Relaxed crystal structures

Mn2FeRhPt2 (P4/nmm), relaxed in r2SCAN:
{"group": "P4/nmm", "origin": 2, "cell": {"a": 4.04, "c": 10.501}, "sites": [["Fe", "2a", 0.75, 0.25, 0], ["Mn", "4f", 0.75, 0.25, 0.3277], ["Rh", "2c", 0.25, 0.25, 0.1551], ["Pt", "2c", 0.25, 0.25, 0.8415], ["Pt", "2c", 0.25, 0.25, 0.4991]]}
